Relaxed crystal structures

Na3BaIO6 (C2), relaxed in r2SCAN:
{"group": "C2", "cell": {"a": 6.218, "b": 11.187, "c": 5.642, "beta": 112.17}, "sites": [["I", "2a", 0, 0, 0], ["Ba", "2a", 0, 0.3276, 0], ["Na", "2b", 0, 0.5241, 0.5], ["Na", "2b", 0, 0.1296, 0.5], ["Na", "2b", 0, 0.8505, 0.5], ["O", "4c", 0.8115, -0.006, 0.1949], ["O", "4c", 0.1815, 0.1233, 0.2195], ["O", "4c", 0.2019, 0.885, 0.2276]]}

Rb5IO6 (C2/m), relaxed in r2SCAN:
{"group": "C2/m", "cell": {"a": 6.766, "b": 11.516, "c": 6.486, "beta": 110.76}, "sites": [["I", "2a", 0, 0, 0], ["Rb", "4g", 0, 0.3343, 0], ["Rb", "2d", 0, 0.5, 0.5], ["Rb", "4h", 0, 0.1685, 0.5], ["O", "4i", 0.8314, 0, 0.1823], ["O", "8j", 0.1774, 0.1175, 0.183]]}

Na5IO6 (C2/m), relaxed in PBE:
{"group": "C2/m", "cell": {"a": 5.84, "b": 9.955, "c": 5.74, "beta": 111.31}, "sites": [["I", "2a", 0, 0, 0], ["Na", "4g", 0, 0.3334, 0], ["Na", "2d", 0, 0.5, 0.5], ["Na", "4h", 0, 0.1662, 0.5], ["O", "4i", 0.7975, 0, 0.1985], ["O", "8j", 0.2066, 0.1375, 0.2152]]}
